Relaxed surfaces of Co3Pt (Amm2)

Miller indices refer to the conventional cell with roughly a = 8.3 Å, b = 7.8 Å, c = 4.5 Å. A slab's termination, or an adsorbate's site, needn't be the most stable one. Unless it was free, the lattice is the bulk crystal's, which may come from another functional.

A (100) slab (18 Co and 6 Pt atoms, net moment 36.4 μB), relaxed in r2SCAN with the first 12 atoms held:
24
Lattice="4.4588 0 0 -2.2294 3.9118 0 0 0 28.6225" pbc="T T F"
Pt 1.51 0 5.821
Co -0.718 1.311 5.954
Co 1.511 2.601 5.954
Co 4.388 0 7.857
Co 2.273 1.367 7.864
Co 0.044 2.544 7.864
Pt 1.52 0 9.873
Co -0.734 1.33 9.892
Co 1.495 2.582 9.892
Pt 4.394 0 12.005
Co 2.217 1.347 12.005
Co -0.012 2.565 12.005
Pt 1.523 0 14.137
Co -0.733 1.333 14.112
Co 1.497 2.579 14.112
Co 4.364 0 16.117
Co 2.27 1.375 16.143
Co 0.041 2.537 16.143
Pt 1.488 0 18.12
Co -0.745 1.323 18.173
Co 1.484 2.589 18.173
Co 2.24 1.334 20.167
Co 0.01 2.578 20.167
Pt 4.433 0 20.32

A (100) slab with O added as an adsorbate (54 Co, 1 O and 18 Pt atoms, net moment 109.5 μB), relaxed in r2SCAN with the first 36 atoms held:
73
Lattice="-6.6881 3.9118 0 -6.6881 -3.9118 0 0 0 28.6225" pbc="T T F"
Pt -11.867 0 5.821
Pt -7.408 0 5.821
Pt -2.949 0 5.821
Co -7.406 -2.601 5.954
Co -9.636 -1.311 5.954
Co -5.177 -1.311 5.954
Co -9.636 1.311 5.954
Co -5.177 1.311 5.954
Co -7.406 2.601 5.954
Co -8.874 -2.544 7.864
Co -4.415 -2.544 7.864
Co -6.644 -1.367 7.864
Co -8.988 0 7.857
Co -4.529 0 7.857
Co -0.07 0 7.857
Co -6.644 1.367 7.864
Co -8.874 2.544 7.864
Co -4.415 2.544 7.864
Co -7.423 -2.582 9.892
Co -9.652 -1.33 9.892
Co -5.193 -1.33 9.892
Pt -11.857 0 9.873
Pt -7.398 0 9.873
Pt -2.939 0 9.873
Co -9.652 1.33 9.892
Co -5.193 1.33 9.892
Co -7.423 2.582 9.892
Co -8.929 -2.565 12.005
Co -4.471 -2.565 12.005
Co -6.7 -1.347 12.005
Pt -8.983 0 12.005
Pt -4.524 0 12.005
Pt -0.065 0 12.005
Co -6.7 1.347 12.005
Co -8.929 2.565 12.005
Co -4.471 2.565 12.005
Co -7.421 -2.58 14.108
Co -9.653 -1.332 14.115
Co -5.194 -1.333 14.116
Pt -11.856 -0.001 14.135
Pt -7.399 -0.001 14.135
Pt -2.937 0.001 14.138
Co -9.652 1.334 14.107
Co -5.194 1.334 14.111
Co -7.422 2.579 14.116
Co -8.871 -2.531 16.141
Co -4.422 -2.545 16.143
Co -6.656 -1.372 16.142
Co -9.012 0.011 16.128
Co -4.555 0 16.119
Co -0.092 0.007 16.126
Co -6.656 1.365 16.143
Co -8.886 2.539 16.147
Co -4.437 2.548 16.153
Co -9.664 -1.311 18.147
Co -5.188 -1.296 18.115
Pt -7.43 -0.02 18.133
Pt -2.976 0.021 18.13
Co -7.42 -2.578 18.197
Pt -11.886 0.026 18.156
Co -9.683 1.335 18.189
Co -5.21 1.322 18.18
Co -7.435 2.591 18.155
Co -6.715 1.33 20.142
Co -8.902 2.537 20.136
Co -4.457 2.541 20.147
Co -8.932 -2.571 20.16
Co -6.767 -1.32 20.279
Pt -8.983 -0.016 20.325
Co -11.159 1.244 20.305
Pt -6.769 3.858 20.31
Pt -4.447 0.009 20.372
O -5.356 -1.527 21.455

A (100) slab with O added as an adsorbate (54 Co, 1 O and 18 Pt atoms, net moment 109.6 μB), relaxed in r2SCAN with the first 36 atoms held:
73
Lattice="-6.6881 3.9118 0 -6.6881 -3.9118 0 0 0 28.6225" pbc="T T F"
Pt -11.867 0 5.821
Pt -7.408 0 5.821
Pt -2.949 0 5.821
Co -7.406 -2.601 5.954
Co -9.636 -1.311 5.954
Co -5.177 -1.311 5.954
Co -9.636 1.311 5.954
Co -5.177 1.311 5.954
Co -7.406 2.601 5.954
Co -8.874 -2.544 7.864
Co -4.415 -2.544 7.864
Co -6.644 -1.367 7.864
Co -8.988 0 7.857
Co -4.529 0 7.857
Co -0.07 0 7.857
Co -6.644 1.367 7.864
Co -8.874 2.544 7.864
Co -4.415 2.544 7.864
Co -7.423 -2.582 9.892
Co -9.652 -1.33 9.892
Co -5.193 -1.33 9.892
Pt -11.857 0 9.873
Pt -7.398 0 9.873
Pt -2.939 0 9.873
Co -9.652 1.33 9.892
Co -5.193 1.33 9.892
Co -7.423 2.582 9.892
Co -8.929 -2.565 12.005
Co -4.471 -2.565 12.005
Co -6.7 -1.347 12.005
Pt -8.983 0 12.005
Pt -4.524 0 12.005
Pt -0.065 0 12.005
Co -6.7 1.347 12.005
Co -8.929 2.565 12.005
Co -4.471 2.565 12.005
Co -7.42 -2.577 14.11
Co -9.645 -1.334 14.11
Co -5.189 -1.332 14.114
Pt -11.85 0 14.131
Pt -7.392 0 14.144
Pt -2.934 0 14.133
Co -9.645 1.334 14.11
Co -5.189 1.332 14.114
Co -7.42 2.577 14.11
Co -8.884 -2.545 16.15
Co -4.419 -2.537 16.136
Co -6.647 -1.395 16.144
Co -9.03 0 16.118
Co -4.556 0 16.121
Co -0.104 0 16.101
Co -6.647 1.395 16.144
Co -8.884 2.545 16.15
Co -4.419 2.537 16.136
Pt -11.897 0 18.094
Pt -7.433 0 18.098
Pt -2.977 0 18.13
Co -7.454 -2.592 18.19
Co -9.654 -1.33 18.161
Co -5.2 -1.309 18.181
Co -9.654 1.33 18.161
Co -5.2 1.309 18.181
Co -7.454 2.592 18.19
Co -11.112 -1.303 20.129
Co -6.664 -1.325 20.138
Co -11.112 1.303 20.129
Co -6.664 1.325 20.138
Co -8.883 -2.534 20.284
Pt -13.333 0 20.31
Pt -8.914 0 20.31
Co -8.883 2.534 20.284
Pt -4.545 0 20.397
O -2.669 0 21.419
